Relaxed surfaces of LiMgSn2Ta3WO16 (P-421m)

Miller indices refer to the conventional cell with roughly a = 4.7 Å, c = 24.9 Å. A slab's termination, or an adsorbate's site, needn't be the most stable one. Unless it was free, the lattice is the bulk crystal's, which may come from another functional.

A (001) slab (2 Li, 2 Mg, 32 O, 4 Sn, 6 Ta and 2 W atoms), relaxed in r2SCAN:
48
Lattice="4.7163 0 0 0 4.7163 0 0 0 38.3613" pbc="T T F"
Li 2.358 0 7.702
O 0.963 1.396 7.736
O 3.754 3.321 7.736
W 0 2.358 8.821
O 3.369 1.01 9.249
O 1.348 3.706 9.249
Ta 2.358 0 10.529
O 0.945 1.413 10.597
O 3.771 3.304 10.597
Sn 0 2.358 12.143
O 3.256 0.898 12.15
O 1.46 3.818 12.15
Sn 2.358 0 13.793
O 0.905 1.453 13.784
O 3.811 3.263 13.784
O 3.327 0.969 15.302
O 1.389 3.747 15.302
Ta 0 2.358 15.378
Mg 2.358 0 16.845
O 0.895 1.463 16.884
O 3.821 3.253 16.884
Ta 0 2.358 18.44
O 3.311 0.953 18.497
O 1.405 3.763 18.497
Ta 2.358 0 19.921
O 0.953 1.405 19.865
O 3.763 3.311 19.865
O 3.253 0.895 21.477
Mg 0 2.358 21.516
O 1.463 3.821 21.477
Ta 2.358 0 22.983
O 0.969 1.389 23.06
O 3.747 3.327 23.06
O 3.263 0.905 24.578
Sn 0 2.358 24.568
O 1.453 3.811 24.578
Sn 2.358 0 26.218
O 0.898 1.46 26.211
O 3.818 3.256 26.211
O 3.304 0.945 27.764
Ta 0 2.358 27.832
O 1.413 3.771 27.764
O 1.01 1.348 29.112
O 3.706 3.369 29.112
W 2.358 0 29.54
O 3.321 0.963 30.625
O 1.396 3.754 30.625
Li 0 2.358 30.66

A (110) slab (8 Li, 8 Mg, 128 O, 16 Sn, 24 Ta and 8 W atoms), relaxed in r2SCAN:
192
Lattice="6.6698 0 0 0 24.9007 0 0 0 27.7812" pbc="T T F"
O 1.667 11.45 7.334
O 1.667 14.977 7.32
O 1.667 2.281 7.411
O 1.667 20.982 7.402
O 1.667 24.207 7.441
O 1.667 5.355 7.516
O 1.667 17.821 7.488
O 1.667 8.573 7.576
Li 1.667 13.255 8.043
Ta 1.667 0.712 8.535
W 1.667 10.214 8.54
Ta 1.667 16.262 8.514
Mg 1.667 22.524 8.501
Ta 1.667 3.795 8.587
Sn 1.667 19.51 8.592
O 3.718 0.637 8.714
O 6.286 0.637 8.714
O 3.696 3.864 8.695
O 6.308 3.864 8.695
Sn 1.667 6.957 8.71
O 3.783 7.006 8.698
O 6.222 7.006 8.698
O 3.65 9.869 8.683
O 6.355 9.869 8.683
O 3.773 16.323 8.704
O 6.232 16.323 8.704
O 3.793 19.533 8.749
O 6.212 19.533 8.749
O 3.691 13.596 8.759
O 6.313 13.596 8.759
O 3.775 22.584 8.787
O 6.23 22.584 8.787
Mg 5.002 2.322 9.008
Sn 5.002 5.369 8.961
Li 5.002 11.692 9.044
Ta 5.002 8.63 9.071
W 5.002 14.688 9.134
Sn 5.002 17.907 9.075
Ta 5.002 21.101 9.114
Ta 5.002 24.17 9.112
O 1.667 2.346 9.97
O 1.667 11.15 10.049
O 1.667 17.982 10.036
O 1.667 5.377 10.08
O 1.667 24.269 10.138
O 1.667 8.395 10.224
O 1.667 20.998 10.212
O 1.667 15.12 10.251
O 5.002 8.525 10.917
O 5.002 11.397 10.95
O 5.002 14.905 10.933
O 5.002 21.058 10.93
O 5.002 24.192 10.936
O 5.002 2.295 11.018
O 5.002 5.422 10.977
O 5.002 17.915 11.06
Li 1.667 11.734 11.932
Mg 1.667 2.359 11.969
W 1.667 14.586 12.002
Sn 1.667 17.892 12.021
Ta 1.667 24.185 12.011
Sn 1.667 5.389 12.106
Ta 1.667 8.668 12.094
O 0.337 13.45 12.08
O 2.998 13.45 12.08
Ta 1.667 21.126 12.084
O 0.299 0.693 12.185
O 3.035 0.693 12.185
Ta 5.002 3.821 12.249
O 0.286 3.882 12.174
O 3.049 3.882 12.174
O 0.217 9.908 12.232
O 3.118 9.908 12.232
O 0.299 16.354 12.2
O 3.036 16.354 12.2
O 0.368 19.53 12.226
O 2.967 19.53 12.226
O 0.397 22.632 12.162
O 2.938 22.632 12.162
O 0.385 7.022 12.27
O 2.95 7.022 12.27
Li 5.002 13.175 12.345
Ta 5.002 0.796 12.431
Sn 5.002 7.011 12.377
W 5.002 10.342 12.358
Ta 5.002 16.244 12.445
Sn 5.002 19.499 12.412
Mg 5.002 22.606 12.413
O 5.002 2.322 13.581
O 5.002 5.346 13.576
O 5.002 8.621 13.579
O 5.002 11.529 13.624
O 5.002 17.842 13.631
O 5.002 24.242 13.641
O 5.002 21.051 13.65
O 5.002 14.966 13.772
O 1.667 14.966 14.009
O 1.667 21.051 14.131
O 1.667 24.242 14.141
O 1.667 2.322 14.201
O 1.667 5.346 14.205
O 1.667 8.621 14.202
O 1.667 11.529 14.157
O 1.667 17.842 14.151
Ta 1.667 16.244 15.336
Ta 1.667 0.796 15.35
Sn 1.667 7.011 15.404
W 1.667 10.342 15.424
Li 1.667 13.175 15.436
Sn 1.667 19.499 15.369
Mg 1.667 22.606 15.368
Ta 1.667 3.821 15.532
O 3.72 7.022 15.511
O 6.285 7.022 15.511
O 3.552 9.908 15.549
O 6.453 9.908 15.549
O 3.634 0.693 15.596
O 6.37 0.693 15.596
O 3.621 3.882 15.607
O 6.384 3.882 15.607
O 3.633 16.354 15.581
O 6.371 16.354 15.581
O 3.703 19.53 15.556
O 6.301 19.53 15.556
O 3.732 22.632 15.62
O 6.272 22.632 15.62
Sn 5.002 5.389 15.676
Ta 5.002 8.668 15.687
O 3.672 13.45 15.701
O 6.333 13.45 15.701
Ta 5.002 21.126 15.698
Mg 5.002 2.359 15.812
Li 5.002 11.734 15.849
W 5.002 14.586 15.779
Sn 5.002 17.892 15.76
Ta 5.002 24.185 15.77
O 1.667 17.915 16.721
O 1.667 2.295 16.763
O 1.667 5.422 16.804
O 1.667 11.397 16.831
O 1.667 14.905 16.849
O 1.667 24.192 16.846
O 1.667 8.525 16.864
O 1.667 21.058 16.851
O 5.002 15.12 17.531
O 5.002 8.395 17.557
O 5.002 20.998 17.57
O 5.002 24.269 17.644
O 5.002 5.377 17.702
O 5.002 11.15 17.733
O 5.002 17.982 17.745
O 5.002 2.346 17.811
W 1.667 14.688 18.647
Ta 1.667 8.63 18.711
Li 1.667 11.692 18.737
Sn 1.667 17.907 18.706
Ta 1.667 21.101 18.667
Ta 1.667 24.17 18.67
Mg 1.667 2.322 18.773
Sn 1.667 5.369 18.821
O 0.357 13.596 19.022
O 2.978 13.596 19.022
O 0.458 19.533 19.032
O 2.877 19.533 19.032
O 0.44 22.584 18.994
O 2.895 22.584 18.994
O 0.383 0.637 19.067
O 2.952 0.637 19.067
O 0.362 3.864 19.086
O 2.973 3.864 19.086
O 0.448 7.006 19.084
O 2.887 7.006 19.084
Sn 5.002 6.957 19.071
O 0.315 9.869 19.098
O 3.02 9.869 19.098
O 0.438 16.323 19.077
O 2.897 16.323 19.077
Ta 5.002 0.712 19.246
Ta 5.002 3.795 19.195
W 5.002 10.214 19.242
Sn 5.002 19.51 19.19
Ta 5.002 16.262 19.267
Mg 5.002 22.524 19.28
Li 5.002 13.255 19.738
O 5.002 8.573 20.206
O 5.002 5.355 20.265
O 5.002 17.821 20.294
O 5.002 24.207 20.34
O 5.002 2.281 20.37
O 5.002 11.45 20.447
O 5.002 20.982 20.38
O 5.002 14.977 20.461

A (100) slab (6 Li, 6 Mg, 96 O, 12 Sn, 18 Ta and 6 W atoms), relaxed in r2SCAN:
144
Lattice="4.7163 0 0 0 24.9007 0 0 0 28.7247" pbc="T T F"
O 2.984 3.902 7.274
O 3.152 9.905 7.317
O 2.968 0.563 7.421
O 2.998 7.066 7.382
O 3.467 13.574 7.481
O 2.718 16.311 7.473
O 2.918 19.512 7.536
O 3.153 22.513 7.54
Li 3.547 11.655 7.797
Mg 2.438 2.335 8.258
Sn 2.346 5.377 8.286
Ta 2.549 8.612 8.369
W 2.645 14.723 8.482
Ta 2.506 24.118 8.507
Sn 2.363 17.933 8.64
Ta 2.515 21.07 8.588
O 1.241 13.831 8.997
O 1.269 6.923 9.15
O 1.289 22.475 9.209
O 1.234 0.53 9.307
O 1.251 3.824 9.298
O 1.204 9.787 9.286
O 1.285 19.537 9.388
O 1.318 16.484 9.549
O 3.744 8.549 9.839
O 3.845 11.513 9.762
O 3.752 2.224 9.89
O 3.7 5.371 9.879
O 3.717 24.136 9.911
O 3.72 14.962 9.963
O 3.722 21.015 9.972
O 3.79 17.892 10.054
W 0.088 10.336 10.646
Ta 4.634 3.814 10.652
Sn 0.044 6.987 10.732
Li 0.097 13.168 10.699
Ta 0.067 0.775 10.814
Mg 0.072 22.566 10.867
Ta 0.076 16.243 11.008
Sn 0.027 19.487 10.981
O 0.905 2.285 11.631
O 0.909 5.336 11.631
O 1.066 11.452 11.584
O 1.011 8.552 11.651
O 0.974 24.197 11.762
O 1.098 14.974 11.921
O 0.915 17.862 11.88
O 0.989 21.025 11.85
O 3.458 9.924 12.05
O 3.326 0.653 12.209
O 3.329 3.837 12.168
O 3.312 7.016 12.2
O 3.376 13.469 12.32
O 3.27 22.581 12.333
O 3.341 16.345 12.369
O 3.264 19.501 12.37
Ta 2.427 8.674 13.026
Li 2.479 11.714 13.018
Mg 2.364 2.327 13.121
Sn 2.37 5.367 13.067
Ta 2.387 24.17 13.175
W 2.448 14.569 13.314
Sn 2.398 17.878 13.344
Ta 2.36 21.121 13.293
O 1.501 7.021 13.953
O 1.402 0.685 14.111
O 1.394 3.871 14.083
O 1.401 9.931 14.07
O 1.458 22.625 14.116
O 1.471 13.435 14.2
O 1.451 16.306 14.235
O 1.454 19.521 14.173
O 3.81 8.594 14.49
O 3.829 11.466 14.525
O 3.816 2.275 14.609
O 3.813 5.38 14.552
O 3.752 21.03 14.641
O 3.76 24.216 14.613
O 3.759 14.97 14.655
O 3.859 17.88 14.772
Ta 0.002 3.779 15.432
Sn 0.04 7.022 15.381
W 0.09 10.331 15.411
Ta 0.028 0.73 15.55
Mg 0.005 22.574 15.604
Li 0.121 13.187 15.707
Ta 0.069 16.227 15.698
Sn 0.012 19.534 15.658
O 0.912 2.32 16.391
O 0.906 5.4 16.355
O 0.983 8.556 16.355
O 1.018 11.432 16.405
O 0.954 17.884 16.525
O 0.968 24.248 16.516
O 0.971 21.064 16.556
O 1.1 14.977 16.675
O 3.273 7.038 16.844
O 3.456 9.927 16.804
O 3.347 3.876 16.875
O 3.332 0.704 16.963
O 3.424 13.449 17.141
O 3.369 16.349 17.074
O 3.267 19.564 17.093
O 3.263 22.616 17.094
Sn 2.385 5.414 17.744
Ta 2.434 8.658 17.716
Mg 2.43 2.334 17.857
Ta 2.425 24.126 17.911
Li 2.455 11.733 18.025
Sn 2.402 17.913 17.993
W 2.446 14.565 18.078
Ta 2.276 21.087 18.072
O 1.432 7.009 18.671
O 1.359 0.765 18.814
O 1.364 3.886 18.753
O 1.362 9.939 18.761
O 1.342 19.53 18.845
O 1.394 22.676 18.835
O 1.386 16.352 18.885
O 1.487 13.387 18.963
O 3.676 8.417 19.176
O 3.643 5.363 19.337
O 3.562 15.113 19.439
O 3.609 21.077 19.427
O 3.592 24.371 19.417
O 3.647 2.426 19.516
O 3.627 17.978 19.575
O 3.599 11.07 19.727
Ta 0.157 3.831 20.136
Sn 0.005 6.968 20.085
Ta 0.148 0.782 20.217
W 0.286 10.178 20.242
Ta 0.191 16.289 20.356
Sn 4.704 19.524 20.438
Mg 0.08 22.566 20.466
Li 1.189 13.245 20.927
O 0.795 2.388 21.185
O 0.559 5.389 21.189
O 1.109 11.327 21.243
O 0.36 8.59 21.251
O 0.64 17.835 21.342
O 0.61 24.337 21.304
O 0.793 14.996 21.408
O 0.626 20.998 21.45

A (102) slab (6 Li, 6 Mg, 96 O, 12 Sn, 18 Ta and 6 W atoms), relaxed in r2SCAN:
144
Lattice="4.7163 0 0 0 26.6274 0 0 0 28.3883" pbc="T T F"
O 4.297 9.122 6.654
O 4.166 23.755 7.491
O 1.157 7.096 7.997
O 3.06 18.293 8.032
O 1.212 20.409 8.047
O 2.956 5.053 8.141
Mg 0.138 21.98 8.084
W 0.093 8.55 8.175
O 1.15 1.776 8.466
O 1.164 15.126 8.489
O 3.865 26.527 8.604
Sn 2.198 3.341 8.738
O 3.857 13.325 8.688
Sn 2.242 16.666 8.779
O 0.917 9.856 9.027
Ta 4.556 24.724 8.969
O 3.335 8.003 9.15
Li 0.02 11.608 9.151
Ta 2.398 19.674 9.238
O 3.372 21.433 9.277
O 1.136 23.242 9.332
Ta 2.343 6.336 9.494
O 3.748 2.823 9.812
O 1.182 4.668 9.83
O 1.268 18.047 9.829
Ta 0.01 0.944 9.938
Ta 4.698 14.294 9.887
O 3.751 16.129 9.901
O 1.049 25.986 10.186
O 3.358 24.224 10.265
O 3.336 11.113 10.407
O 1.128 12.803 10.435
Li 2.311 9.317 10.669
Ta 2.328 22.428 10.664
O 3.637 5.796 10.822
O 1.185 7.217 10.795
O 3.684 19.13 10.785
O 1.43 20.783 10.81
O 3.409 0.609 11.317
O 1.016 2.238 11.287
Sn 4.658 4.017 11.279
Sn 4.685 17.438 11.265
O 3.365 13.882 11.411
O 1.026 15.66 11.378
W 2.371 11.966 11.587
Mg 2.357 25.423 11.675
O 3.696 8.499 11.884
O 3.763 22.132 11.986
O 1.421 23.569 12.01
O 1.371 10.619 12.109
Mg 4.681 20.249 12.191
W 4.689 7.127 12.329
O 3.232 3.511 12.572
O 0.936 5.199 12.589
O 3.309 16.89 12.653
O 0.972 18.51 12.679
Sn 2.338 1.66 12.77
Sn 2.361 15.055 12.775
O 3.831 24.893 13.026
O 3.664 11.833 13.062
O 1.366 13.284 13.115
O 1.365 26.554 13.064
Li 4.666 9.827 13.307
O 3.378 6.253 13.442
Ta 0.05 23.126 13.36
O 0.958 7.884 13.55
O 3.271 19.769 13.67
O 0.989 21.46 13.716
Ta 2.335 4.741 14.011
Ta 2.324 18.072 14.001
O 3.79 1.183 14.135
O 1.398 2.921 14.16
O 3.756 14.517 14.228
O 1.432 16.256 14.253
Ta 4.694 12.697 14.377
Ta 4.682 25.994 14.387
O 3.347 22.606 14.672
O 0.913 24.297 14.719
O 3.317 9.554 14.839
O 1.02 11.185 14.946
Ta 2.408 20.94 15.029
Li 2.308 7.611 15.082
O 3.724 4.154 15.273
O 1.305 5.606 15.326
O 3.723 17.512 15.324
O 1.472 19.173 15.363
Sn 0.003 2.383 15.613
Sn 4.696 15.779 15.618
O 0.951 0.549 15.735
O 3.33 25.556 15.709
O 3.294 12.239 15.799
O 0.874 13.928 15.816
W 2.331 10.311 16.06
Mg 2.323 23.817 16.197
O 3.729 6.819 16.279
O 3.779 20.497 16.379
O 1.405 21.934 16.403
O 1.338 8.939 16.504
Mg 4.715 18.643 16.713
W 0.013 5.472 16.801
O 3.384 1.779 17.01
O 1.007 3.556 16.977
Sn 2.327 0.001 17.124
Sn 2.3 13.422 17.109
O 3.374 15.201 17.101
O 1.051 16.83 17.072
O 3.543 10.222 17.593
O 1.279 11.642 17.566
O 3.788 23.283 17.578
O 1.326 24.936 17.604
Li 4.669 8.122 17.719
Ta 4.686 21.638 17.724
O 3.486 4.635 17.954
O 0.978 6.326 17.981
O 1 19.842 18.123
O 3.407 18.08 18.203
O 1.393 1.31 18.487
Ta 2.34 3.144 18.501
Ta 2.368 16.495 18.45
O 3.54 12.771 18.559
O 1.39 14.615 18.577
O 3.626 26.019 18.559
Ta 4.701 11.102 18.895
O 3.495 20.824 19.057
O 1.013 22.633 19.112
Li 2.378 5.83 19.238
O 0.977 9.435 19.239
Ta 0.04 24.392 19.15
O 3.275 7.583 19.362
Ta 2.198 19.342 19.419
Sn 4.6 0.773 19.609
Sn 4.556 14.097 19.65
O 1.498 4.113 19.7
O 1.507 17.539 19.785
O 3.522 2.313 19.899
O 3.509 15.663 19.922
W 2.451 8.889 20.213
O 0.598 12.386 20.248
Mg 2.496 22.086 20.305
O 3.57 23.657 20.341
O 3.515 10.342 20.392
O 0.702 25.773 20.356
O 1.808 20.311 20.897
O 1.939 8.316 21.734
